Relaxed point defects in CaSrTiO4 (Pbcm)

Each is one defect in a periodic cell, named by the atoms that it adds and removes. Nearby atoms may have rearranged, and its site needn't be the most stable one. Unless it was free, the lattice is the bulk crystal's, which may come from another functional.

One O vacancy (Ca16O63Sr16Ti16, charge +2), loosely relaxed in r2SCAN:
111
Lattice="0 -10.9955 0 12.1597 0 0 0 -5.4977 10.8897" pbc="T T T"
O 9.246 -1.368 0
O 2.912 -6.979 0.071
O 1.082 -10.646 1.011
O 0.985 -5.319 1.151
Sr 7.391 -10.972 1.341
O 4.808 -10.904 1.273
O 7.253 -8.348 1.274
Ca 1.207 -2.922 1.27
Sr 4.795 -2.776 1.347
O 7.244 -2.843 1.269
Ca 10.96 -11.074 1.418
Ti 9.243 -8.252 1.362
Ca 1.181 -8.241 1.359
Sr 4.833 -8.189 1.387
O 4.906 -5.565 1.443
Ti 2.915 -5.508 1.371
Sr 7.406 -5.474 1.362
Ti 9.256 -2.742 1.35
Ti 2.864 -11.089 1.455
Ca 10.908 -5.604 1.451
O 11.194 -2.512 1.536
O 11.161 -8.029 1.569
O 2.922 -9.505 2.556
O 2.661 -12.329 2.735
O 9.257 -9.626 2.716
O 9.059 -6.868 2.724
O 2.914 -4.092 2.708
O 9.285 -4.117 2.719
O 9.063 -1.375 2.717
O 2.712 -6.804 2.774
O 11.19 -11.2 3.835
O 11.185 -5.717 3.901
O 4.904 -8.147 3.998
Ca 10.918 -8.142 4.007
O 4.897 -2.606 3.957
Ca 10.921 -2.643 3.958
Sr 4.805 -10.999 4.07
Ti 9.268 -10.992 4.08
Sr 7.403 -8.263 4.1
Ti 2.911 -8.216 4.052
Sr 4.795 -5.526 4.095
Ti 9.252 -5.49 4.087
Ti 2.93 -2.785 4.12
Sr 7.401 -2.75 4.09
Ca 1.196 -10.897 4.241
O 7.242 -10.902 4.162
O 1 -8.484 4.25
Ca 1.217 -5.395 4.187
O 7.251 -5.371 4.169
O 0.99 -2.954 4.273
O 2.903 -12.372 5.446
O 9.28 -12.37 5.444
O 3.121 -9.651 5.401
O 9.459 -9.624 5.435
O 2.876 -6.875 5.445
O 9.236 -6.872 5.444
O 9.459 -4.119 5.449
O 3.119 -4.099 5.479
Ca 1.197 -13.845 6.646
O 0.99 -10.79 6.614
O 1 -5.263 6.636
O 7.241 -13.838 6.725
Ca 1.217 -8.35 6.7
O 7.251 -8.374 6.717
Sr 4.802 -13.745 6.811
Ti 9.268 -13.749 6.807
Ti 2.931 -10.96 6.766
Sr 7.403 -10.995 6.796
Ti 9.252 -8.256 6.799
Sr 4.794 -8.218 6.793
Ti 2.912 -5.53 6.833
Sr 7.403 -5.482 6.785
O 4.898 -11.14 6.929
Ca 10.921 -11.101 6.927
O 4.905 -5.597 6.889
Ca 10.916 -5.602 6.878
O 11.184 -8.028 6.985
O 11.191 -13.542 7.051
O 2.712 -6.935 8.117
O 9.256 -15.117 8.168
O 2.661 -12.405 8.159
O 9.063 -12.372 8.171
O 2.915 -9.648 8.173
O 9.285 -9.63 8.166
O 9.059 -6.879 8.163
O 2.921 -4.234 8.323
O 11.194 -11.234 9.349
O 11.162 -5.716 9.317
Ti 2.863 -13.651 9.433
O 4.906 -8.179 9.444
Ca 10.908 -8.141 9.435
Sr 7.394 -13.77 9.547
Ca 10.959 -13.667 9.469
Sr 4.794 -10.968 9.538
Ti 9.256 -11.003 9.536
Sr 7.405 -8.272 9.525
Ti 2.917 -8.237 9.515
Sr 4.832 -5.558 9.5
Ca 1.182 -5.505 9.528
Ti 9.243 -5.493 9.524
O 4.809 -13.835 9.611
O 7.244 -10.904 9.617
Ca 1.207 -10.821 9.613
O 7.253 -5.397 9.611
O 0.985 -8.426 9.733
O 1.082 -14.097 9.875
O 2.911 -6.77 10.821
O 9.454 -15.118 10.887
O 9.247 -12.375 10.887
O 3.082 -9.623 10.886
O 9.445 -9.621 10.887

One Sr vacancy (Ca16O64Sr15Ti16, charge -2), loosely relaxed in r2SCAN:
111
Lattice="0 -10.9955 0 12.1597 0 0 0 -5.4977 10.8897" pbc="T T T"
O 2.742 -1.385 0
O 9.113 -1.369 0.002
Ca 1.314 -8.343 1.349
O 0.988 -5.258 1.35
O 4.896 -11.283 1.361
Ca 10.958 -11.104 1.358
Ti 2.993 -10.963 1.357
Sr 7.334 -10.93 1.362
O 0.994 -10.718 1.373
O 7.386 -8.391 1.358
Ti 9.28 -8.263 1.359
O 11.238 -7.962 1.362
Ti 2.986 -5.552 1.359
Ca 10.95 -5.614 1.359
Sr 7.346 -5.548 1.364
O 4.9 -5.405 1.362
Ca 1.253 -2.885 1.353
O 7.266 -2.919 1.357
Sr 4.766 -2.784 1.361
Ti 9.252 -2.753 1.359
O 11.183 -2.494 1.36
O 9.115 -12.364 2.717
O 9.464 -9.629 2.726
O 9.169 -6.862 2.727
O 2.98 -4.113 2.73
O 9.402 -4.121 2.729
O 2.743 -1.386 2.723
O 3.042 -9.656 2.763
O 2.785 -6.835 2.759
Ca 1.253 -10.85 4.044
O 7.243 -10.831 4.048
Ti 3.01 -8.244 4.045
Sr 7.332 -8.248 4.001
O 11.18 -11.273 4.121
Sr 4.772 -11.021 4.078
Ti 9.262 -10.992 4.076
O 0.994 -8.477 4.116
Ca 10.951 -8.137 4.074
O 11.177 -5.742 4.148
Sr 4.763 -5.518 4.071
Ti 9.259 -5.501 4.078
Ca 1.252 -5.416 4.075
O 7.236 -5.372 4.054
O 0.96 -3.014 4.137
Sr 7.377 -2.774 4.06
Ti 2.876 -2.742 4.067
Ca 10.921 -2.652 4.118
O 4.919 -2.627 4.075
O 4.908 -8.094 4.28
O 2.778 -12.37 5.443
O 9.095 -12.371 5.441
O 9.361 -9.624 5.442
O 9.08 -6.878 5.439
O 3.037 -4.135 5.438
O 9.353 -4.126 5.448
O 3.02 -9.627 5.452
O 2.762 -6.868 5.458
Ca 1.236 -8.349 6.74
O 7.231 -13.894 6.784
Sr 4.754 -13.719 6.777
Ti 9.217 -13.747 6.816
O 11.153 -13.489 6.811
O 4.919 -11.117 6.796
Ca 10.919 -11.1 6.808
Ti 2.886 -10.999 6.804
Sr 7.368 -10.979 6.801
O 0.961 -10.736 6.805
O 7.23 -8.395 6.821
Ti 9.215 -8.25 6.792
Sr 4.754 -8.223 6.833
O 11.152 -7.994 6.798
O 4.918 -5.617 6.816
Ca 10.918 -5.604 6.798
Ti 2.891 -5.503 6.802
Sr 7.369 -5.481 6.811
O 0.96 -5.241 6.809
Ca 1.238 -13.844 6.857
O 2.757 -12.364 8.156
O 9.08 -12.376 8.17
O 3.038 -9.627 8.169
O 9.352 -9.624 8.161
O 2.778 -6.867 8.171
O 9.098 -6.873 8.167
O 3.013 -4.125 8.155
O 9.365 -4.127 8.166
O 4.907 -13.598 9.332
O 0.991 -13.976 9.51
Ca 10.949 -13.634 9.53
O 11.176 -11.239 9.459
Sr 4.762 -11.018 9.53
Ti 9.259 -10.999 9.529
Ca 1.251 -10.915 9.538
O 0.96 -8.512 9.485
Sr 7.378 -8.271 9.542
Ti 2.876 -8.242 9.54
Ca 10.92 -8.152 9.489
O 4.919 -8.122 9.536
O 11.181 -5.777 9.492
Sr 4.773 -5.523 9.525
Ti 9.262 -5.495 9.531
Ca 1.254 -5.355 9.547
Ti 3.008 -13.741 9.557
Sr 7.332 -13.747 9.599
O 7.235 -10.87 9.561
O 7.244 -5.334 9.563
O 3.039 -15.16 10.843
O 9.462 -15.126 10.882
O 9.168 -12.36 10.882
O 2.795 -12.335 10.852
O 2.99 -9.612 10.877
O 9.399 -9.62 10.88

One Ca vacancy (Ca15O64Sr16Ti16, charge -2), loosely relaxed in r2SCAN:
111
Lattice="0 -10.9955 0 12.1597 0 0 0 -5.4977 10.8897" pbc="T T T"
O 9.337 -9.621 0.001
O 9.096 -1.367 -0.001
O 0.988 -11.188 1.348
Ca 10.925 -11.107 1.362
O 4.937 -11.03 1.364
Ti 2.838 -10.94 1.362
Sr 7.366 -10.941 1.356
O 7.172 -8.369 1.364
Sr 4.671 -8.228 1.356
Ti 9.216 -8.241 1.361
O 11.068 -7.984 1.354
O 4.918 -5.654 1.363
Ca 10.983 -5.611 1.361
Ti 2.843 -5.509 1.359
Sr 7.352 -5.497 1.359
O 1.004 -5.102 1.358
O 7.222 -2.886 1.363
Ti 9.225 -2.756 1.36
Ca 1.235 -2.712 1.357
Sr 4.765 -2.693 1.358
O 11.13 -2.52 1.358
O 2.921 -12.374 2.733
O 9.097 -12.36 2.718
O 9.337 -9.617 2.723
O 9.065 -6.866 2.731
O 3.087 -4.106 2.719
O 9.342 -4.117 2.732
O 2.939 -9.666 2.765
O 2.778 -6.806 2.791
Ca 10.977 -8.147 3.897
O 11.178 -11.241 4.03
Ti 2.808 -8.229 4.047
O 4.898 -8.173 4.05
O 11.193 -5.747 3.971
O 1.008 -2.948 4.016
Sr 4.771 -10.981 4.062
Ti 9.236 -10.993 4.081
Ca 1.251 -10.927 4.106
O 7.252 -10.826 4.107
Sr 7.363 -8.248 4.079
Sr 4.759 -5.559 4.063
Ti 9.26 -5.5 4.073
O 7.246 -5.384 4.124
Ca 1.254 -5.339 4.11
Sr 7.394 -2.78 4.111
Ti 2.965 -2.737 4.064
O 4.964 -2.627 4.144
Ca 10.943 -2.636 4.094
O 0.961 -8.525 4.371
O 2.78 -12.372 5.449
O 9.106 -12.355 5.438
O 9.458 -9.612 5.443
O 9.209 -6.878 5.446
O 3.036 -4.136 5.426
O 9.387 -4.143 5.448
O 3.061 -9.648 5.456
O 2.83 -6.893 5.464
O 11.188 -13.478 6.622
O 0.979 -5.265 6.747
O 7.267 -13.874 6.833
Ca 1.254 -13.845 6.82
Ti 9.289 -13.753 6.819
Sr 4.768 -13.73 6.832
O 4.94 -11.132 6.825
Ca 10.932 -11.107 6.78
Ti 2.938 -10.996 6.802
Sr 7.392 -10.982 6.811
O 7.268 -8.376 6.781
Ca 1.255 -8.346 6.791
Ti 9.289 -8.255 6.792
Sr 4.768 -8.233 6.769
O 4.94 -5.635 6.792
Ca 10.933 -5.608 6.836
Ti 2.937 -5.497 6.809
Sr 7.393 -5.484 6.79
O 0.978 -10.762 6.852
O 11.189 -7.98 6.984
O 3.062 -4.14 8.142
O 9.458 -15.106 8.17
O 2.828 -12.381 8.151
O 9.206 -12.373 8.161
O 3.032 -9.622 8.171
O 9.388 -9.638 8.164
O 2.776 -6.865 8.168
O 9.105 -6.857 8.171
O 0.963 -14.024 9.24
Sr 7.362 -13.756 9.536
Ti 9.259 -10.999 9.539
O 7.245 -10.887 9.479
Ca 1.255 -10.834 9.502
Sr 7.393 -8.286 9.504
Ti 2.967 -8.234 9.548
O 4.964 -8.12 9.457
Ca 10.943 -8.137 9.52
Ti 9.235 -5.495 9.531
Ca 1.25 -5.433 9.52
O 7.251 -5.336 9.491
Ti 2.809 -13.731 9.564
O 4.899 -13.661 9.55
O 11.194 -11.246 9.635
Sr 4.757 -11.05 9.551
O 1.008 -8.444 9.599
O 11.176 -5.745 9.573
Sr 4.769 -5.475 9.552
Ca 10.979 -13.647 9.723
O 2.942 -15.168 10.838
O 2.777 -12.308 10.82
O 9.061 -12.366 10.876
O 3.088 -9.607 10.884
O 9.343 -9.619 10.882
O 2.927 -6.879 10.877

One Ti vacancy (Ca16O64Sr16Ti15, charge -4), loosely relaxed in r2SCAN:
111
Lattice="0 -10.9955 0 12.1597 0 0 0 -5.4977 10.8897" pbc="T T T"
Ca 10.786 -11.165 1.362
O 5.267 -11.066 1.357
Sr 7.505 -10.919 1.362
O 0.652 -10.626 1.359
Ca 1.3 -8.458 1.357
Sr 4.729 -8.427 1.361
O 7.282 -8.355 1.358
Ti 9.298 -8.209 1.361
O 11.178 -7.87 1.361
O 4.911 -5.745 1.359
Ti 2.922 -5.501 1.36
Sr 7.324 -5.521 1.364
Ca 10.973 -5.526 1.359
O 0.99 -5.167 1.358
O 7.25 -2.937 1.358
Ca 1.298 -2.791 1.361
Ti 9.211 -2.783 1.36
O 11.161 -2.555 1.361
Sr 4.676 -2.479 1.363
O 9.431 -9.609 2.729
O 9.101 -6.864 2.733
O 2.724 -6.842 2.745
O 3.084 -4.141 2.726
O 9.375 -4.131 2.727
O 9.114 -1.396 2.733
O 2.983 -9.524 2.758
O 2.772 -1.463 2.763
Ca 1.262 -10.889 3.573
Sr 4.692 -10.999 3.847
O 11.172 -11.296 4.125
Ti 9.262 -10.996 4.096
O 7.278 -10.833 4.105
Ti 2.887 -8.273 4.059
Sr 7.363 -8.27 4.064
O 4.95 -8.115 4.083
Ca 10.936 -8.126 4.089
O 11.165 -5.75 4.068
Sr 4.738 -5.535 4.086
Ti 9.25 -5.497 4.089
Ca 1.269 -5.404 4.141
O 7.243 -5.35 4.098
O 0.957 -3.065 4.098
Sr 7.348 -2.761 4.069
Ti 2.896 -2.724 4.062
Ca 10.943 -2.664 4.08
O 4.946 -2.588 4.108
O 0.943 -8.47 4.181
O 9.42 -9.621 5.447
O 9.116 -6.878 5.444
O 9.394 -4.125 5.448
O 2.748 -12.398 5.474
O 9.097 -12.375 5.451
O 3.037 -9.62 5.464
O 2.828 -6.87 5.464
O 3.078 -4.144 5.452
O 0.971 -5.234 6.633
Ca 1.267 -13.865 6.822
O 7.257 -13.903 6.812
Sr 4.744 -13.727 6.804
Ti 9.251 -13.747 6.802
O 11.176 -13.476 6.789
O 4.939 -11.146 6.803
Ca 10.967 -11.104 6.758
Ti 2.904 -11.003 6.779
Sr 7.348 -10.982 6.786
Ca 1.268 -8.371 6.787
O 7.257 -8.406 6.792
Sr 4.743 -8.229 6.81
Ti 9.252 -8.249 6.809
O 11.176 -7.978 6.822
O 4.94 -5.648 6.805
Ti 2.901 -5.505 6.832
Sr 7.348 -5.484 6.83
Ca 10.969 -5.604 6.853
O 0.971 -10.735 6.976
O 2.826 -12.364 8.15
O 2.745 -6.897 8.139
O 3.036 -4.119 8.143
O 9.116 -12.377 8.166
O 3.077 -9.639 8.155
O 9.395 -9.624 8.16
O 9.097 -6.878 8.158
O 9.421 -4.124 8.162
O 0.942 -13.968 9.435
Ti 2.888 -13.772 9.549
Sr 7.364 -13.769 9.539
O 4.95 -13.613 9.527
Ca 10.936 -13.624 9.52
O 11.165 -11.248 9.542
Sr 4.738 -11.033 9.518
Ti 9.249 -10.996 9.52
Ca 1.269 -10.903 9.469
O 7.243 -10.849 9.516
O 0.958 -8.564 9.514
Sr 7.348 -8.258 9.533
Ti 2.896 -8.222 9.55
Ca 10.944 -8.163 9.525
O 4.947 -8.086 9.505
O 11.174 -5.798 9.482
Ti 9.264 -5.499 9.514
O 7.279 -5.337 9.506
Sr 4.69 -5.502 9.755
Ca 1.265 -5.394 10.036
O 9.431 -15.106 10.881
O 2.985 -15.025 10.851
O 9.1 -12.363 10.877
O 2.727 -12.342 10.867
O 3.085 -9.642 10.882
O 9.374 -9.628 10.88
O 2.773 -6.963 10.851
O 9.115 -6.894 10.875

One Ti vacancy (Ca16O64Sr16Ti15, charge -3, atomic moments summing to 0.8 μB), relaxed in r2SCAN:
111
Lattice="0 -10.9955 0 12.1597 0 0 0 -5.4977 10.8897" pbc="T T T"
O 9.407 -9.619 -0.001
Ca 10.799 -11.153 1.36
O 5.186 -11.041 1.359
Sr 7.495 -10.921 1.361
O 0.678 -10.685 1.36
Ca 1.306 -8.513 1.359
O 7.257 -8.391 1.359
Sr 4.724 -8.306 1.36
Ti 9.285 -8.211 1.36
O 11.173 -7.907 1.361
O 4.923 -5.683 1.361
Ti 2.899 -5.494 1.36
Sr 7.34 -5.495 1.361
Ca 10.974 -5.541 1.359
O 0.993 -5.157 1.357
O 7.223 -2.879 1.359
Ti 9.214 -2.776 1.36
Ca 1.293 -2.741 1.362
Sr 4.672 -2.619 1.362
O 11.152 -2.553 1.36
O 9.407 -9.619 2.719
O 9.085 -6.873 2.729
O 2.751 -6.847 2.735
O 3.076 -4.146 2.733
O 9.344 -4.128 2.723
O 9.116 -1.385 2.726
O 3.054 -9.546 2.758
O 2.837 -1.461 2.755
Ca 1.295 -10.908 3.593
Sr 4.688 -11.011 4.01
O 11.162 -5.748 4.023
O 11.176 -11.284 4.11
Ti 9.265 -10.997 4.092
O 7.256 -10.851 4.069
O 0.955 -8.491 4.103
Ti 2.9 -8.277 4.05
Sr 7.365 -8.273 4.076
O 4.949 -8.098 4.112
Ca 10.941 -8.133 4.065
Sr 4.745 -5.523 4.099
Ti 9.248 -5.5 4.09
Ca 1.259 -5.394 4.112
O 7.243 -5.357 4.109
O 0.965 -3.036 4.068
Sr 7.356 -2.762 4.082
Ti 2.9 -2.719 4.061
Ca 10.942 -2.664 4.073
O 4.951 -2.604 4.125
O 9.102 -12.374 5.448
O 9.401 -9.622 5.439
O 9.13 -6.875 5.445
O 9.406 -4.129 5.449
O 2.73 -12.384 5.462
O 3.007 -9.619 5.46
O 2.817 -6.869 5.463
O 3.074 -4.14 5.458
O 0.961 -5.233 6.625
Ca 1.263 -13.864 6.822
O 7.26 -13.894 6.811
Sr 4.745 -13.728 6.808
Ti 9.256 -13.749 6.804
O 11.179 -13.483 6.799
O 4.932 -11.14 6.761
Ca 10.962 -11.107 6.754
Ti 2.875 -10.999 6.794
Sr 7.354 -10.98 6.79
Ca 1.263 -8.369 6.787
O 7.26 -8.396 6.796
Ti 9.257 -8.252 6.806
Sr 4.744 -8.23 6.804
O 11.179 -7.984 6.813
O 4.932 -5.642 6.847
Ti 2.875 -5.501 6.817
Sr 7.354 -5.483 6.821
Ca 10.962 -5.606 6.858
O 0.961 -10.733 6.984
O 3.073 -9.635 8.149
O 3.007 -4.119 8.148
O 2.816 -12.363 8.151
O 9.13 -12.373 8.164
O 9.406 -9.628 8.158
O 2.728 -6.884 8.151
O 9.102 -6.877 8.162
O 9.401 -4.126 8.168
O 0.956 -13.989 9.511
Sr 7.366 -13.771 9.532
O 4.95 -13.595 9.498
Ca 10.941 -13.631 9.541
Sr 4.745 -11.02 9.508
Ti 9.248 -10.998 9.519
Ca 1.26 -10.892 9.5
O 7.243 -10.856 9.501
O 0.966 -8.533 9.544
Sr 7.356 -8.259 9.525
Ca 10.943 -8.161 9.533
O 4.951 -8.101 9.484
O 11.176 -5.785 9.498
Ti 9.265 -5.5 9.517
O 7.256 -5.353 9.54
Ti 2.901 -13.774 9.558
O 11.162 -11.246 9.585
Ti 2.901 -8.216 9.55
Sr 4.689 -5.513 9.597
Ca 1.295 -5.411 10.018
O 3.056 -15.046 10.849
O 9.086 -12.371 10.881
O 2.755 -12.347 10.877
O 3.079 -9.645 10.875
O 9.344 -9.624 10.884
O 2.839 -6.96 10.858
O 9.115 -6.883 10.883

One interstitial O atom (Ca16O65Sr16Ti16, charge -2), loosely relaxed in r2SCAN:
113
Lattice="0 -10.9955 0 12.1597 0 0 0 -5.4977 10.8897" pbc="T T T"
O 2.576 -6.892 0.021
O 2.739 -1.407 0
O 9.009 -1.398 0.007
O 9.412 -6.939 0.075
O 11.453 -9.065 0.452
Ca 10.939 -11.209 1.139
O 11.141 -2.679 1.075
Ca 10.981 -5.262 1.227
O 4.877 -11.074 1.255
O 4.85 -5.642 1.284
Ti 2.846 -5.481 1.346
Sr 4.781 -2.76 1.317
Ti 2.885 -11.018 1.363
Sr 7.389 -10.796 1.37
O 6.974 -8.305 1.412
Sr 4.65 -8.232 1.354
Ti 10.034 -8.234 1.355
Sr 7.397 -5.704 1.376
Ti 9.165 -2.749 1.352
Ca 1.135 -8.389 1.506
O 7.22 -2.888 1.458
Ca 1.21 -2.701 1.485
O 1.014 -5.043 1.559
O 0.986 -11.154 1.672
O 11.449 -7.298 2.145
O 2.986 -9.632 2.712
O 9.667 -9.625 2.678
O 3.147 -4.111 2.733
O 9.422 -4.127 2.72
O 9.284 -1.392 2.713
O 2.733 -6.866 2.752
O 9.111 -6.894 2.809
O 3.038 -1.396 2.751
O 7.292 -10.859 3.935
Sr 7.385 -8.273 3.925
O 0.999 -2.892 3.94
Ti 9.197 -5.525 4.045
Ca 1.169 -5.357 3.973
O 7.191 -5.363 4.03
Sr 7.383 -2.756 4.041
Ca 1.225 -11.002 4.075
Sr 4.806 -10.98 4.064
Ti 9.338 -10.973 4.062
Ti 2.863 -8.254 4.107
O 4.868 -8.131 4.132
Sr 4.763 -5.534 4.077
Ti 2.987 -2.759 4.075
O 0.978 -8.608 4.185
O 4.954 -2.655 4.241
Ca 10.892 -2.727 4.235
Ca 10.945 -8.038 4.29
O 11.183 -11.323 4.38
O 11.121 -5.561 4.432
O 3.04 -9.661 5.446
O 9.296 -9.596 5.396
O 2.908 -4.154 5.427
O 9.142 -4.067 5.429
O 2.773 -12.397 5.467
O 9.02 -12.349 5.464
O 2.695 -6.895 5.465
O 9.027 -6.859 5.499
O 11.139 -13.571 6.684
O 4.962 -11.141 6.729
O 4.896 -5.632 6.698
Ca 1.227 -13.83 6.768
Sr 4.776 -13.751 6.83
Ti 9.134 -13.766 6.788
Ca 10.915 -11.117 6.763
Ti 2.978 -11.005 6.791
Sr 7.393 -11.003 6.821
Ca 1.212 -8.392 6.832
Sr 4.767 -8.224 6.786
Ti 9.157 -8.243 6.811
O 11.137 -8.053 6.764
Ca 10.879 -5.608 6.81
Ti 2.886 -5.502 6.804
Sr 7.345 -5.478 6.811
O 7.197 -13.826 6.949
O 1.012 -10.823 6.931
O 7.19 -8.438 6.859
O 0.968 -5.28 6.99
O 9.323 -9.705 8.14
O 3.112 -9.618 8.142
O 9.373 -4.189 8.111
O 9.212 -12.42 8.21
O 2.961 -12.336 8.194
O 9.085 -6.961 8.188
O 2.884 -6.864 8.174
O 3.118 -4.136 8.158
O 1.003 -13.902 9.097
Ca 10.949 -13.709 9.297
O 0.992 -8.475 9.305
Ca 1.263 -10.892 9.372
Ca 1.157 -5.358 9.408
O 7.166 -5.437 9.403
Ti 2.855 -13.74 9.513
Ti 9.276 -11.026 9.53
Sr 7.36 -8.294 9.531
Ti 2.886 -8.249 9.516
Ca 10.899 -8.201 9.495
O 11.108 -5.834 9.531
Sr 4.742 -5.512 9.542
Ti 9.156 -5.481 9.542
O 7.251 -11.064 9.567
O 11.21 -11.07 9.577
Sr 4.779 -11.025 9.555
O 4.92 -8.149 9.596
Sr 7.381 -13.75 9.717
O 4.842 -13.662 9.66
O 2.954 -9.651 10.844
O 2.732 -15.154 10.882
O 9.124 -15.181 10.852
O 9.187 -9.656 10.869

One interstitial O atom (Ca16O65Sr16Ti16, charge -1, atomic moments summing to 0.9 μB), loosely relaxed in r2SCAN:
113
Lattice="0 -10.9955 0 12.1597 0 0 0 -5.4977 10.8897" pbc="T T T"
O 2.599 -6.907 0.031
O 9.271 -6.909 0.037
O 2.724 -1.413 0.012
O 9.022 -1.387 0.013
O 11.31 -8.924 0.582
O 11.149 -2.658 1.115
Ca 10.937 -11.175 1.215
O 4.893 -11.084 1.246
Ca 10.969 -5.314 1.216
O 4.871 -5.645 1.281
Sr 4.775 -2.761 1.322
Ti 2.9 -11.019 1.365
Sr 7.381 -10.875 1.377
O 7.155 -8.313 1.417
Sr 4.741 -8.237 1.362
Ti 9.617 -8.244 1.35
Sr 7.387 -5.616 1.361
Ti 2.855 -5.498 1.351
Ti 9.18 -2.748 1.355
Ca 1.196 -8.422 1.527
O 7.223 -2.888 1.455
Ca 1.219 -2.74 1.493
O 1.002 -5.108 1.577
O 0.99 -11.04 1.663
O 11.307 -7.449 1.999
O 3.049 -9.622 2.701
O 9.523 -9.645 2.699
O 2.774 -6.873 2.748
O 3.135 -4.113 2.727
O 9.422 -4.141 2.713
O 3.009 -1.391 2.749
O 9.261 -1.403 2.723
O 9.091 -6.897 2.773
O 0.998 -2.897 3.944
O 7.262 -10.889 3.97
Sr 7.384 -8.281 3.986
Ca 1.202 -5.356 4.003
O 7.21 -5.362 4.031
Ca 1.23 -10.992 4.072
Sr 4.796 -10.997 4.074
Ti 9.281 -10.99 4.075
O 0.99 -8.59 4.082
Ti 2.891 -8.259 4.104
O 4.893 -8.131 4.137
Sr 4.769 -5.532 4.076
Ti 9.214 -5.521 4.05
Ti 2.984 -2.761 4.08
Sr 7.381 -2.778 4.058
Ca 10.942 -8.112 4.243
O 4.949 -2.658 4.225
Ca 10.904 -2.694 4.213
O 11.167 -11.275 4.33
O 11.143 -5.648 4.348
O 3.021 -9.662 5.441
O 9.272 -9.617 5.424
O 2.92 -4.156 5.426
O 9.212 -4.102 5.437
O 2.778 -12.402 5.471
O 9.026 -12.374 5.453
O 2.707 -6.905 5.465
O 9.035 -6.874 5.471
O 11.151 -13.55 6.677
O 4.956 -11.132 6.734
Ca 10.92 -11.11 6.736
O 11.149 -8.048 6.701
O 4.899 -5.634 6.703
Ca 1.235 -13.835 6.8
Sr 4.78 -13.751 6.826
Ti 9.163 -13.765 6.792
Ti 2.971 -11.009 6.798
Sr 7.392 -10.986 6.813
Ca 1.219 -8.385 6.84
Sr 4.772 -8.229 6.799
Ti 9.194 -8.243 6.808
Ca 10.889 -5.601 6.755
Ti 2.901 -5.506 6.802
Sr 7.353 -5.493 6.802
O 7.217 -13.858 6.929
O 1.009 -10.82 6.931
O 7.212 -8.4 6.886
O 0.969 -5.286 6.969
O 9.379 -9.669 8.148
O 3.105 -9.618 8.144
O 9.403 -4.16 8.143
O 9.209 -12.392 8.179
O 2.946 -12.342 8.199
O 2.88 -6.864 8.18
O 9.163 -6.92 8.182
O 3.117 -4.134 8.155
O 1 -13.934 9.156
Ca 10.955 -13.637 9.336
O 0.982 -8.472 9.307
Ca 1.255 -10.893 9.384
Ca 1.19 -5.383 9.396
O 7.189 -5.446 9.394
Ti 2.868 -13.744 9.525
Sr 4.778 -11.019 9.547
O 7.251 -10.994 9.511
Ti 9.256 -11 9.516
Ti 2.886 -8.251 9.523
Sr 7.364 -8.267 9.519
Ca 10.906 -8.162 9.546
Sr 4.751 -5.519 9.533
Ti 9.182 -5.481 9.538
Sr 7.377 -13.745 9.64
O 11.202 -11.145 9.628
O 4.913 -8.155 9.604
O 11.132 -5.773 9.643
O 4.868 -13.664 9.662
O 2.936 -9.659 10.85
O 2.772 -15.157 10.881
O 9.096 -15.158 10.875
O 9.212 -9.634 10.862
